Relaxed structures from a DFT study of these cases:
- a 2-atom Pd cluster on Co(0001)
- a single Pd adatom on Co(0001)
- a 3-atom Pd cluster on Co(0001)
- a 4-atom Pd cluster on Co(0001)
- a 5-atom Pd cluster on Co(0001)
- a 6-atom Pd cluster on Co(0001)

They can include metastable forms and reference structures, such as a clean host or a free molecule. Learned potentials proposed many of the starting structures, and made any amorphous part.

A slab (Co64Pd, net moment 111.4 μB), relaxed in RPBE with the first 32 atoms held:
65
Lattice="10.0624 0 0 5.0312 8.7143 0 0 0 25.014" pbc="T T F"
Co 0 0 2.042
Co 2.516 0 2.042
Co 5.031 0 2.042
Co 7.547 0 2.042
Co 1.258 2.179 2.042
Co 3.773 2.179 2.042
Co 6.289 2.179 2.042
Co 8.804 2.179 2.042
Co 2.516 4.357 2.042
Co 5.031 4.357 2.042
Co 7.547 4.357 2.042
Co 10.062 4.357 2.042
Co 3.773 6.536 2.042
Co 6.289 6.536 2.042
Co 8.804 6.536 2.042
Co 11.32 6.536 2.042
Co 2.516 1.452 4.087
Co 5.031 1.452 4.087
Co 7.547 1.452 4.087
Co 10.062 1.452 4.087
Co 3.773 3.631 4.087
Co 6.289 3.631 4.087
Co 8.804 3.631 4.087
Co 11.32 3.631 4.087
Co 5.031 5.81 4.087
Co 7.547 5.81 4.087
Co 10.062 5.81 4.087
Co 12.578 5.81 4.087
Co 6.289 7.988 4.087
Co 8.804 7.988 4.087
Co 11.32 7.988 4.087
Co 13.836 7.988 4.087
Co 3.773 2.178 6.172
Co 6.289 2.176 6.169
Co 8.806 2.179 6.172
Co 11.32 2.182 6.179
Co 5.029 4.359 6.169
Co 7.55 4.359 6.169
Co 10.068 4.357 6.171
Co 12.573 4.357 6.171
Co 6.289 6.537 6.172
Co 8.807 6.54 6.171
Co 11.32 6.536 6.191
Co 13.834 6.54 6.171
Co 7.549 8.713 6.179
Co 10.059 8.711 6.171
Co 12.581 8.711 6.171
Co 15.091 8.713 6.179
Co 2.518 1.454 8.136
Co 5.03 1.458 8.128
Co 7.548 1.458 8.128
Co 10.06 1.454 8.136
Co 3.778 3.627 8.128
Co 6.289 3.631 8.129
Co 8.8 3.627 8.128
Co 5.037 5.807 8.128
Co 7.542 5.808 8.128
Co 6.289 7.986 8.136
Co 11.32 3.633 8.155
Co 10.019 5.784 8.156
Co 12.621 5.784 8.156
Co 8.807 7.987 8.155
Co 11.32 8.039 8.156
Co 13.834 7.987 8.155
Pd 11.32 6.536 10.139

A slab (Co64Pd, net moment 111.3 μB), relaxed in RPBE with the first 32 atoms held:
65
Lattice="10.0624 0 0 5.0312 8.7143 0 0 0 25.014" pbc="T T F"
Co 0 0 2.042
Co 2.516 0 2.042
Co 5.031 0 2.042
Co 7.547 0 2.042
Co 1.258 2.179 2.042
Co 3.773 2.179 2.042
Co 6.289 2.179 2.042
Co 8.804 2.179 2.042
Co 2.516 4.357 2.042
Co 5.031 4.357 2.042
Co 7.547 4.357 2.042
Co 10.062 4.357 2.042
Co 3.773 6.536 2.042
Co 6.289 6.536 2.042
Co 8.804 6.536 2.042
Co 11.32 6.536 2.042
Co 2.516 1.452 4.087
Co 5.031 1.452 4.087
Co 7.547 1.452 4.087
Co 10.062 1.452 4.087
Co 3.773 3.631 4.087
Co 6.289 3.631 4.087
Co 8.804 3.631 4.087
Co 11.32 3.631 4.087
Co 5.031 5.81 4.087
Co 7.547 5.81 4.087
Co 10.062 5.81 4.087
Co 12.578 5.81 4.087
Co 6.289 7.988 4.087
Co 8.804 7.988 4.087
Co 11.32 7.988 4.087
Co 13.836 7.988 4.087
Co 2.515 0.004 6.176
Co 5.031 0 6.176
Co 7.547 0.004 6.175
Co 3.77 2.177 6.175
Co 6.292 2.177 6.176
Co 8.806 2.18 6.178
Co 11.319 2.18 6.177
Co 2.518 4.359 6.156
Co 5.032 4.356 6.17
Co 7.546 4.358 6.16
Co 10.062 4.356 6.18
Co 6.291 6.535 6.17
Co 8.808 6.535 6.177
Co 11.317 6.534 6.177
Co 13.835 6.536 6.17
Co 5.032 8.71 6.154
Co 5.03 1.455 8.135
Co 3.776 3.633 8.131
Co 6.289 3.632 8.133
Co 5.032 5.809 8.131
Co 7.546 5.81 8.134
Co 12.579 5.811 8.132
Co 6.289 7.985 8.13
Co 8.802 7.989 8.136
Co 11.322 7.988 8.136
Co 13.835 7.985 8.129
Co 10.061 1.417 8.152
Co 2.51 1.456 8.157
Co 7.55 1.455 8.155
Co 8.786 3.642 8.166
Co 11.347 3.648 8.155
Co 10.062 5.805 8.157
Pd 10.094 2.877 10.177

A slab (Co64Pd, net moment 117.4 μB), relaxed in r2SCAN+rVV10 with the first 32 atoms held:
65
Lattice="9.8556 0 0 4.9278 8.5352 0 0 0 24.5" pbc="T T F"
Co 0 0 2
Co 2.464 0 2
Co 4.928 0 2
Co 7.392 0 2
Co 1.232 2.134 2
Co 3.695 2.134 2
Co 6.16 2.134 2
Co 8.623 2.134 2
Co 2.464 4.268 2
Co 4.928 4.268 2
Co 7.392 4.268 2
Co 9.855 4.268 2
Co 3.695 6.402 2
Co 6.16 6.402 2
Co 8.623 6.402 2
Co 11.087 6.402 2
Co 2.464 1.422 4.003
Co 4.928 1.422 4.003
Co 7.392 1.422 4.003
Co 9.855 1.422 4.003
Co 3.695 3.556 4.003
Co 6.16 3.556 4.003
Co 8.623 3.556 4.003
Co 11.087 3.556 4.003
Co 4.928 5.691 4.003
Co 7.392 5.691 4.003
Co 9.855 5.691 4.003
Co 12.32 5.691 4.003
Co 6.16 7.824 4.003
Co 8.623 7.824 4.003
Co 11.087 7.824 4.003
Co 13.552 7.824 4.003
Co -0.001 0 6.074
Co 2.465 0 6.074
Co 1.232 2.135 6.073
Co 3.695 2.134 6.066
Co 6.16 2.132 6.063
Co 8.624 2.134 6.066
Co 4.926 4.269 6.063
Co 7.394 4.269 6.063
Co 9.86 4.265 6.068
Co 12.315 4.265 6.068
Co 6.16 6.402 6.066
Co 8.624 6.407 6.068
Co 11.088 6.402 6.08
Co 13.552 6.407 6.068
Co 9.851 8.533 6.068
Co 12.324 8.533 6.068
Co 2.465 1.423 7.995
Co 4.926 1.43 7.986
Co 7.393 1.43 7.986
Co 9.854 1.423 7.995
Co 3.701 3.551 7.986
Co 6.16 3.556 7.985
Co 8.618 3.551 7.986
Co 11.088 3.565 8.019
Co 4.935 5.688 7.986
Co 7.385 5.688 7.986
Co 9.809 5.663 8.01
Co 12.366 5.663 8.01
Co 6.16 7.823 7.995
Co 8.631 7.82 8.02
Co 13.544 7.82 8.02
Co 11.088 7.877 8.009
Pd 11.088 6.402 9.932

A slab (Co64Pd2, net moment 111.7 μB), relaxed in RPBE with the first 32 atoms held:
66
Lattice="10.0624 0 0 5.0312 8.7143 0 0 0 25.014" pbc="T T F"
Co 0 0 2.042
Co 2.516 0 2.042
Co 5.031 0 2.042
Co 7.547 0 2.042
Co 1.258 2.179 2.042
Co 3.773 2.179 2.042
Co 6.289 2.179 2.042
Co 8.804 2.179 2.042
Co 2.516 4.357 2.042
Co 5.031 4.357 2.042
Co 7.547 4.357 2.042
Co 10.062 4.357 2.042
Co 3.773 6.536 2.042
Co 6.289 6.536 2.042
Co 8.804 6.536 2.042
Co 11.32 6.536 2.042
Co 2.516 1.452 4.087
Co 5.031 1.452 4.087
Co 7.547 1.452 4.087
Co 10.062 1.452 4.087
Co 3.773 3.631 4.087
Co 6.289 3.631 4.087
Co 8.804 3.631 4.087
Co 11.32 3.631 4.087
Co 5.031 5.81 4.087
Co 7.547 5.81 4.087
Co 10.062 5.81 4.087
Co 12.578 5.81 4.087
Co 6.289 7.988 4.087
Co 8.804 7.988 4.087
Co 11.32 7.988 4.087
Co 13.836 7.988 4.087
Co 2.523 0.004 6.187
Co 1.266 2.178 6.172
Co 3.771 2.18 6.171
Co 6.289 2.179 6.163
Co 8.809 2.179 6.162
Co 5.032 4.364 6.159
Co 7.549 4.361 6.162
Co 10.068 4.36 6.154
Co 12.574 4.361 6.187
Co 6.289 6.539 6.171
Co 8.809 6.543 6.173
Co 11.321 6.531 6.187
Co 13.833 6.534 6.176
Co 5.034 8.712 6.171
Co 10.063 8.711 6.171
Co 12.584 8.712 6.159
Co 10.06 1.45 8.128
Co 5.035 1.455 8.132
Co 7.548 1.456 8.122
Co 3.816 3.621 8.138
Co 6.293 3.631 8.122
Co 8.796 3.626 8.117
Co 5.04 5.81 8.138
Co 7.543 5.809 8.128
Co 6.296 7.992 8.137
Co 11.333 8.03 8.138
Co 13.841 7.995 8.138
Co 2.523 1.467 8.168
Co 11.272 3.601 8.158
Co 10.012 5.782 8.159
Co 12.611 5.828 8.205
Co 8.821 7.987 8.168
Pd 2.511 4.208 10.188
Pd 11.189 6.607 10.188

A slab (Co64Pd2, net moment 111.6 μB), relaxed in RPBE with the first 32 atoms held:
66
Lattice="10.0624 0 0 5.0312 8.7143 0 0 0 25.014" pbc="T T F"
Co 0 0 2.042
Co 2.516 0 2.042
Co 5.031 0 2.042
Co 7.547 0 2.042
Co 1.258 2.179 2.042
Co 3.773 2.179 2.042
Co 6.289 2.179 2.042
Co 8.804 2.179 2.042
Co 2.516 4.357 2.042
Co 5.031 4.357 2.042
Co 7.547 4.357 2.042
Co 10.062 4.357 2.042
Co 3.773 6.536 2.042
Co 6.289 6.536 2.042
Co 8.804 6.536 2.042
Co 11.32 6.536 2.042
Co 2.516 1.452 4.087
Co 5.031 1.452 4.087
Co 7.547 1.452 4.087
Co 10.062 1.452 4.087
Co 3.773 3.631 4.087
Co 6.289 3.631 4.087
Co 8.804 3.631 4.087
Co 11.32 3.631 4.087
Co 5.031 5.81 4.087
Co 7.547 5.81 4.087
Co 10.062 5.81 4.087
Co 12.578 5.81 4.087
Co 6.289 7.988 4.087
Co 8.804 7.988 4.087
Co 11.32 7.988 4.087
Co 13.836 7.988 4.087
Co 0.001 0.001 6.174
Co 5.034 0.003 6.182
Co 1.258 2.178 6.174
Co 3.782 2.176 6.174
Co 6.288 2.171 6.164
Co 8.803 2.18 6.183
Co 2.52 4.359 6.175
Co 5.023 4.362 6.161
Co 7.553 4.362 6.164
Co 10.065 4.356 6.165
Co 3.774 6.532 6.176
Co 6.296 6.53 6.174
Co 8.803 6.532 6.182
Co 11.324 6.534 6.175
Co 7.549 8.713 6.174
Co 12.58 8.713 6.165
Co 2.512 1.45 8.129
Co 6.304 3.622 8.104
Co 11.319 3.629 8.13
Co 10.067 5.808 8.133
Co 6.289 7.992 8.129
Co 8.805 7.988 8.134
Co 11.324 7.984 8.134
Co 13.837 7.99 8.131
Co 7.544 1.433 8.16
Co 5.035 1.455 8.168
Co 10.057 1.456 8.154
Co 3.744 3.604 8.159
Co 8.82 3.643 8.16
Co 5.04 5.848 8.16
Co 7.546 5.805 8.168
Co 12.585 5.805 8.156
Pd 7.482 2.942 10.211
Pd 5.068 4.336 10.174

A slab (Co64Pd2, net moment 117.9 μB), relaxed in r2SCAN+rVV10 with the first 32 atoms held:
66
Lattice="9.8556 0 0 4.9278 8.5352 0 0 0 24.5" pbc="T T F"
Co 0 0 2
Co 2.464 0 2
Co 4.928 0 2
Co 7.392 0 2
Co 1.232 2.134 2
Co 3.695 2.134 2
Co 6.16 2.134 2
Co 8.623 2.134 2
Co 2.464 4.268 2
Co 4.928 4.268 2
Co 7.392 4.268 2
Co 9.855 4.268 2
Co 3.695 6.402 2
Co 6.16 6.402 2
Co 8.623 6.402 2
Co 11.087 6.402 2
Co 2.464 1.422 4.003
Co 4.928 1.422 4.003
Co 7.392 1.422 4.003
Co 9.855 1.422 4.003
Co 3.695 3.556 4.003
Co 6.16 3.556 4.003
Co 8.623 3.556 4.003
Co 11.087 3.556 4.003
Co 4.928 5.691 4.003
Co 7.392 5.691 4.003
Co 9.855 5.691 4.003
Co 12.32 5.691 4.003
Co 6.16 7.824 4.003
Co 8.623 7.824 4.003
Co 11.087 7.824 4.003
Co 13.552 7.824 4.003
Co 2.469 0.003 6.089
Co 1.24 2.129 6.072
Co 3.691 2.134 6.071
Co 6.157 2.132 6.061
Co 8.626 2.132 6.06
Co 4.926 4.273 6.058
Co 7.391 4.271 6.06
Co 9.856 4.268 6.052
Co 12.312 4.271 6.082
Co 6.158 6.404 6.07
Co 8.624 6.411 6.072
Co 11.086 6.393 6.082
Co 13.55 6.401 6.074
Co 4.929 8.533 6.07
Co 9.853 8.531 6.071
Co 12.323 8.532 6.058
Co 2.471 1.439 8.037
Co 4.929 1.423 7.993
Co 7.39 1.425 7.981
Co 9.852 1.418 7.988
Co 3.739 3.548 7.998
Co 8.608 3.548 7.976
Co 11.032 3.527 8.011
Co 6.161 3.554 7.981
Co 4.934 5.689 7.999
Co 7.385 5.69 7.988
Co 9.803 5.657 8.011
Co 6.167 7.828 7.999
Co 8.641 7.823 8.037
Co 13.553 7.83 7.999
Co 11.101 7.865 7.997
Co 12.361 5.715 8.057
Pd 2.44 4.122 9.984
Pd 10.95 6.454 9.984

A slab (Co64Pd3, net moment 112 μB), relaxed in RPBE with the first 32 atoms held:
67
Lattice="10.0624 0 0 5.0312 8.7143 0 0 0 25.014" pbc="T T F"
Co 0 0 2.042
Co 2.516 0 2.042
Co 5.031 0 2.042
Co 7.547 0 2.042
Co 1.258 2.179 2.042
Co 3.773 2.179 2.042
Co 6.289 2.179 2.042
Co 8.804 2.179 2.042
Co 2.516 4.357 2.042
Co 5.031 4.357 2.042
Co 7.547 4.357 2.042
Co 10.062 4.357 2.042
Co 3.773 6.536 2.042
Co 6.289 6.536 2.042
Co 8.804 6.536 2.042
Co 11.32 6.536 2.042
Co 2.516 1.452 4.087
Co 5.031 1.452 4.087
Co 7.547 1.452 4.087
Co 10.062 1.452 4.087
Co 3.773 3.631 4.087
Co 6.289 3.631 4.087
Co 8.804 3.631 4.087
Co 11.32 3.631 4.087
Co 5.031 5.81 4.087
Co 7.547 5.81 4.087
Co 10.062 5.81 4.087
Co 12.578 5.81 4.087
Co 6.289 7.988 4.087
Co 8.804 7.988 4.087
Co 11.32 7.988 4.087
Co 13.836 7.988 4.087
Co 0.001 0 6.179
Co 2.516 0 6.18
Co 1.258 2.18 6.179
Co 3.768 2.176 6.157
Co 6.29 2.179 6.161
Co 8.811 2.176 6.157
Co 5.031 4.364 6.157
Co 7.548 4.364 6.157
Co 10.072 4.363 6.18
Co 12.57 4.363 6.181
Co 3.772 6.535 6.179
Co 6.29 6.537 6.179
Co 8.806 6.535 6.179
Co 11.321 6.526 6.181
Co 10.057 8.711 6.157
Co 12.584 8.711 6.157
Co 2.524 1.457 8.149
Co 5.033 1.453 8.123
Co 7.546 1.453 8.123
Co 10.055 1.457 8.149
Co 3.809 3.611 8.112
Co 6.289 3.63 8.123
Co 8.769 3.611 8.111
Co 5.032 5.801 8.149
Co 7.546 5.801 8.149
Co 6.29 7.988 8.138
Co 8.812 7.993 8.149
Co 11.321 8.029 8.112
Co 13.829 7.994 8.149
Co 11.321 3.58 8.201
Co 10.019 5.835 8.201
Co 12.623 5.835 8.201
Pd 2.664 4.272 10.227
Pd 9.915 4.272 10.226
Pd 11.321 6.707 10.227

A slab (Co64Pd3, net moment 112.1 μB), relaxed in RPBE with the first 32 atoms held:
67
Lattice="10.0624 0 0 5.0312 8.7143 0 0 0 25.014" pbc="T T F"
Co 0 0 2.042
Co 2.516 0 2.042
Co 5.031 0 2.042
Co 7.547 0 2.042
Co 1.258 2.179 2.042
Co 3.773 2.179 2.042
Co 6.289 2.179 2.042
Co 8.804 2.179 2.042
Co 2.516 4.357 2.042
Co 5.031 4.357 2.042
Co 7.547 4.357 2.042
Co 10.062 4.357 2.042
Co 3.773 6.536 2.042
Co 6.289 6.536 2.042
Co 8.804 6.536 2.042
Co 11.32 6.536 2.042
Co 2.516 1.452 4.087
Co 5.031 1.452 4.087
Co 7.547 1.452 4.087
Co 10.062 1.452 4.087
Co 3.773 3.631 4.087
Co 6.289 3.631 4.087
Co 8.804 3.631 4.087
Co 11.32 3.631 4.087
Co 5.031 5.81 4.087
Co 7.547 5.81 4.087
Co 10.062 5.81 4.087
Co 12.578 5.81 4.087
Co 6.289 7.988 4.087
Co 8.804 7.988 4.087
Co 11.32 7.988 4.087
Co 13.836 7.988 4.087
Co 2.515 0.005 6.165
Co 5.037 -0.001 6.172
Co 7.548 0 6.202
Co 10.053 0.004 6.16
Co 3.775 2.178 6.169
Co 6.293 2.175 6.172
Co 8.804 2.171 6.182
Co 11.317 2.189 6.18
Co 5.027 4.356 6.165
Co 7.541 4.357 6.151
Co 10.069 4.353 6.161
Co 12.567 4.356 6.182
Co 6.283 6.539 6.158
Co 8.801 6.542 6.15
Co 11.327 6.541 6.182
Co 13.828 6.542 6.162
Co 2.52 1.456 8.13
Co 5.027 1.455 8.132
Co 3.773 3.626 8.13
Co 6.283 3.639 8.13
Co 8.789 3.68 8.12
Co 5.037 5.807 8.117
Co 7.538 5.815 8.112
Co 10.012 5.799 8.117
Co 6.295 7.985 8.117
Co 8.796 7.989 8.131
Co 10.112 1.428 8.163
Co 7.519 1.483 8.202
Co 11.303 3.641 8.2
Co 12.623 5.781 8.166
Co 11.28 7.996 8.2
Co 13.885 7.961 8.176
Pd 8.983 2.314 10.193
Pd 11.282 6.315 10.195
Pd 12.651 8.67 10.233

A slab (Co64Pd3, net moment 118.5 μB), relaxed in r2SCAN+rVV10 with the first 32 atoms held:
67
Lattice="9.8556 0 0 4.9278 8.5352 0 0 0 24.5" pbc="T T F"
Co 0 0 2
Co 2.464 0 2
Co 4.928 0 2
Co 7.392 0 2
Co 1.232 2.134 2
Co 3.695 2.134 2
Co 6.16 2.134 2
Co 8.623 2.134 2
Co 2.464 4.268 2
Co 4.928 4.268 2
Co 7.392 4.268 2
Co 9.855 4.268 2
Co 3.695 6.402 2
Co 6.16 6.402 2
Co 8.623 6.402 2
Co 11.087 6.402 2
Co 2.464 1.422 4.003
Co 4.928 1.422 4.003
Co 7.392 1.422 4.003
Co 9.855 1.422 4.003
Co 3.695 3.556 4.003
Co 6.16 3.556 4.003
Co 8.623 3.556 4.003
Co 11.087 3.556 4.003
Co 4.928 5.691 4.003
Co 7.392 5.691 4.003
Co 9.855 5.691 4.003
Co 12.32 5.691 4.003
Co 6.16 7.824 4.003
Co 8.623 7.824 4.003
Co 11.087 7.824 4.003
Co 13.552 7.824 4.003
Co 0 0 6.083
Co 2.465 0 6.083
Co 1.232 2.131 6.08
Co 3.69 2.13 6.058
Co 6.16 2.134 6.063
Co 8.63 2.13 6.058
Co 4.928 4.275 6.058
Co 7.391 4.275 6.058
Co 9.866 4.274 6.078
Co 12.309 4.274 6.078
Co 3.699 6.403 6.08
Co 6.16 6.401 6.082
Co 8.621 6.403 6.08
Co 11.088 6.389 6.078
Co 9.849 8.532 6.058
Co 12.326 8.532 6.058
Co 2.471 1.429 8.016
Co 4.929 1.423 7.988
Co 7.391 1.423 7.988
Co 9.849 1.429 8.016
Co 3.735 3.534 7.975
Co 8.585 3.534 7.975
Co 6.16 3.555 7.988
Co 4.926 5.681 8.016
Co 7.394 5.681 8.016
Co 6.16 7.824 8.007
Co 8.633 7.827 8.016
Co 13.543 7.827 8.016
Co 11.088 7.869 7.975
Co 11.088 3.502 8.053
Co 9.809 5.718 8.053
Co 12.367 5.718 8.053
Pd 2.599 4.19 10.023
Pd 9.721 4.19 10.023
Pd 11.088 6.557 10.023

A slab (Co64Pd4, net moment 112.1 μB), relaxed in RPBE with the first 32 atoms held:
68
Lattice="10.0624 0 0 5.0312 8.7143 0 0 0 25.014" pbc="T T F"
Co 0 0 2.042
Co 2.516 0 2.042
Co 5.031 0 2.042
Co 7.547 0 2.042
Co 1.258 2.179 2.042
Co 3.773 2.179 2.042
Co 6.289 2.179 2.042
Co 8.804 2.179 2.042
Co 2.516 4.357 2.042
Co 5.031 4.357 2.042
Co 7.547 4.357 2.042
Co 10.062 4.357 2.042
Co 3.773 6.536 2.042
Co 6.289 6.536 2.042
Co 8.804 6.536 2.042
Co 11.32 6.536 2.042
Co 2.516 1.452 4.087
Co 5.031 1.452 4.087
Co 7.547 1.452 4.087
Co 10.062 1.452 4.087
Co 3.773 3.631 4.087
Co 6.289 3.631 4.087
Co 8.804 3.631 4.087
Co 11.32 3.631 4.087
Co 5.031 5.81 4.087
Co 7.547 5.81 4.087
Co 10.062 5.81 4.087
Co 12.578 5.81 4.087
Co 6.289 7.988 4.087
Co 8.804 7.988 4.087
Co 11.32 7.988 4.087
Co 13.836 7.988 4.087
Co 0.006 0 6.168
Co 5.025 0 6.168
Co 7.547 0.002 6.157
Co 1.261 2.181 6.161
Co 3.77 2.181 6.161
Co 6.293 2.178 6.167
Co 8.801 2.178 6.167
Co 5.03 4.353 6.161
Co 7.547 4.359 6.168
Co 10.063 4.353 6.161
Co 12.578 4.36 6.178
Co 6.287 6.545 6.17
Co 8.806 6.545 6.17
Co 11.325 6.53 6.158
Co 13.831 6.53 6.158
Co 7.547 8.711 6.197
Co 2.516 1.458 8.138
Co 5.015 1.475 8.137
Co 10.079 1.475 8.137
Co 3.777 3.636 8.143
Co 6.291 3.63 8.138
Co 8.803 3.631 8.138
Co 11.316 3.636 8.142
Co 5.062 5.789 8.131
Co 7.547 5.814 8.128
Co 10.032 5.789 8.131
Co 11.315 8.005 8.13
Co 13.841 8.005 8.129
Co 7.547 1.461 8.198
Co 12.578 5.787 8.193
Co 6.278 7.989 8.182
Co 8.816 7.989 8.182
Pd 3.907 6.58 10.223
Pd 11.188 6.58 10.223
Pd 6.16 0.641 10.251
Pd 8.935 0.641 10.251

A slab (Co64Pd4, net moment 112.2 μB), relaxed in RPBE with the first 32 atoms held:
68
Lattice="10.0624 0 0 5.0312 8.7143 0 0 0 25.014" pbc="T T F"
Co 0 0 2.042
Co 2.516 0 2.042
Co 5.031 0 2.042
Co 7.547 0 2.042
Co 1.258 2.179 2.042
Co 3.773 2.179 2.042
Co 6.289 2.179 2.042
Co 8.804 2.179 2.042
Co 2.516 4.357 2.042
Co 5.031 4.357 2.042
Co 7.547 4.357 2.042
Co 10.062 4.357 2.042
Co 3.773 6.536 2.042
Co 6.289 6.536 2.042
Co 8.804 6.536 2.042
Co 11.32 6.536 2.042
Co 2.516 1.452 4.087
Co 5.031 1.452 4.087
Co 7.547 1.452 4.087
Co 10.062 1.452 4.087
Co 3.773 3.631 4.087
Co 6.289 3.631 4.087
Co 8.804 3.631 4.087
Co 11.32 3.631 4.087
Co 5.031 5.81 4.087
Co 7.547 5.81 4.087
Co 10.062 5.81 4.087
Co 12.578 5.81 4.087
Co 6.289 7.988 4.087
Co 8.804 7.988 4.087
Co 11.32 7.988 4.087
Co 13.836 7.988 4.087
Co 2.517 0 6.153
Co 5.032 0 6.151
Co 10.06 0.001 6.165
Co 3.775 2.179 6.153
Co 6.295 2.173 6.158
Co 8.804 2.183 6.193
Co 11.317 2.181 6.179
Co 5.031 4.363 6.166
Co 7.546 4.359 6.182
Co 10.059 4.357 6.193
Co 12.577 4.359 6.164
Co 3.782 6.532 6.202
Co 6.284 6.534 6.167
Co 8.813 6.535 6.158
Co 11.328 6.53 6.164
Co 12.588 8.712 6.164
Co 5.029 1.448 8.12
Co 2.516 1.453 8.125
Co 3.762 3.605 8.123
Co 6.27 3.59 8.136
Co 7.573 5.847 8.136
Co 6.306 8.012 8.123
Co 8.807 7.993 8.121
Co 11.299 8.001 8.112
Co 7.542 1.443 8.15
Co 10.062 1.454 8.153
Co 8.785 3.643 8.177
Co 11.319 3.631 8.153
Co 5.069 5.788 8.246
Co 10.069 5.819 8.151
Co 12.556 5.793 8.192
Co 13.84 8.016 8.193
Pd 6.566 4.924 10.246
Pd 12.444 7.339 10.242
Pd 3.751 4.9 10.286
Pd 5.179 7.373 10.286

A slab (Co64Pd4, net moment 112.4 μB), relaxed in RPBE with the first 32 atoms held:
68
Lattice="10.0624 0 0 5.0312 8.7143 0 0 0 25.014" pbc="T T F"
Co 0 0 2.042
Co 2.516 0 2.042
Co 5.031 0 2.042
Co 7.547 0 2.042
Co 1.258 2.179 2.042
Co 3.773 2.179 2.042
Co 6.289 2.179 2.042
Co 8.804 2.179 2.042
Co 2.516 4.357 2.042
Co 5.031 4.357 2.042
Co 7.547 4.357 2.042
Co 10.062 4.357 2.042
Co 3.773 6.536 2.042
Co 6.289 6.536 2.042
Co 8.804 6.536 2.042
Co 11.32 6.536 2.042
Co 2.516 1.452 4.087
Co 5.031 1.452 4.087
Co 7.547 1.452 4.087
Co 10.062 1.452 4.087
Co 3.773 3.631 4.087
Co 6.289 3.631 4.087
Co 8.804 3.631 4.087
Co 11.32 3.631 4.087
Co 5.031 5.81 4.087
Co 7.547 5.81 4.087
Co 10.062 5.81 4.087
Co 12.578 5.81 4.087
Co 6.289 7.988 4.087
Co 8.804 7.988 4.087
Co 11.32 7.988 4.087
Co 13.836 7.988 4.087
Co 3.768 2.182 6.149
Co 8.811 2.182 6.148
Co 11.32 6.53 6.149
Co 1.259 2.182 6.189
Co 6.29 2.183 6.16
Co 5.029 4.367 6.175
Co 7.55 4.367 6.175
Co 10.066 4.356 6.189
Co 12.576 4.356 6.189
Co 3.781 6.529 6.175
Co 6.289 6.536 6.205
Co 8.798 6.529 6.175
Co 5.041 8.712 6.175
Co 7.538 8.712 6.175
Co 10.059 8.712 6.16
Co 12.582 8.712 6.16
Co 2.562 1.422 8.143
Co 5.039 1.448 8.109
Co 7.54 1.449 8.109
Co 10.017 1.422 8.143
Co 3.823 3.606 8.143
Co 6.289 3.629 8.13
Co 8.755 3.606 8.143
Co 10.059 5.865 8.143
Co 12.581 5.865 8.143
Co 8.807 7.989 8.13
Co 11.321 7.996 8.109
Co 13.834 7.989 8.131
Co 11.321 3.631 8.224
Co 5.016 5.801 8.177
Co 7.562 5.801 8.178
Co 6.289 8.006 8.178
Pd 1.258 1.985 10.202
Pd 2.684 4.455 10.202
Pd 9.895 4.454 10.203
Pd 11.322 3.631 12.301

A slab (Co64Pd4, net moment 112.3 μB), relaxed in RPBE with the first 32 atoms held:
68
Lattice="10.0624 0 0 5.0312 8.7143 0 0 0 25.014" pbc="T T F"
Co 0 0 2.042
Co 2.516 0 2.042
Co 5.031 0 2.042
Co 7.547 0 2.042
Co 1.258 2.179 2.042
Co 3.773 2.179 2.042
Co 6.289 2.179 2.042
Co 8.804 2.179 2.042
Co 2.516 4.357 2.042
Co 5.031 4.357 2.042
Co 7.547 4.357 2.042
Co 10.062 4.357 2.042
Co 3.773 6.536 2.042
Co 6.289 6.536 2.042
Co 8.804 6.536 2.042
Co 11.32 6.536 2.042
Co 2.516 1.452 4.087
Co 5.031 1.452 4.087
Co 7.547 1.452 4.087
Co 10.062 1.452 4.087
Co 3.773 3.631 4.087
Co 6.289 3.631 4.087
Co 8.804 3.631 4.087
Co 11.32 3.631 4.087
Co 5.031 5.81 4.087
Co 7.547 5.81 4.087
Co 10.062 5.81 4.087
Co 12.578 5.81 4.087
Co 6.289 7.988 4.087
Co 8.804 7.988 4.087
Co 11.32 7.988 4.087
Co 13.836 7.988 4.087
Co 2.517 0 6.176
Co 7.546 0 6.176
Co 10.063 0.002 6.184
Co 1.256 2.178 6.184
Co 3.766 2.174 6.157
Co 6.297 2.174 6.157
Co 8.807 2.178 6.184
Co 5.032 4.357 6.16
Co 7.555 4.353 6.157
Co 10.063 4.359 6.176
Co 12.57 4.353 6.157
Co 6.289 6.545 6.157
Co 8.812 6.54 6.185
Co 11.314 6.54 6.185
Co 13.836 6.545 6.157
Co 10.062 8.707 6.185
Co 2.526 1.458 8.148
Co 5.032 1.508 8.109
Co 7.537 1.459 8.147
Co 10.062 1.452 8.139
Co 3.775 3.632 8.121
Co 6.288 3.632 8.121
Co 8.795 3.637 8.148
Co 11.331 3.636 8.148
Co 5.031 5.808 8.121
Co 7.499 5.782 8.109
Co 12.626 5.782 8.109
Co 6.288 7.977 8.148
Co 13.836 7.977 8.148
Co 10.063 5.756 8.2
Co 8.758 8.014 8.2
Co 11.366 8.015 8.2
Pd 5.027 0.144 10.219
Pd 8.681 6.46 10.219
Pd 11.446 6.467 10.219
Pd 10.062 7.262 12.383
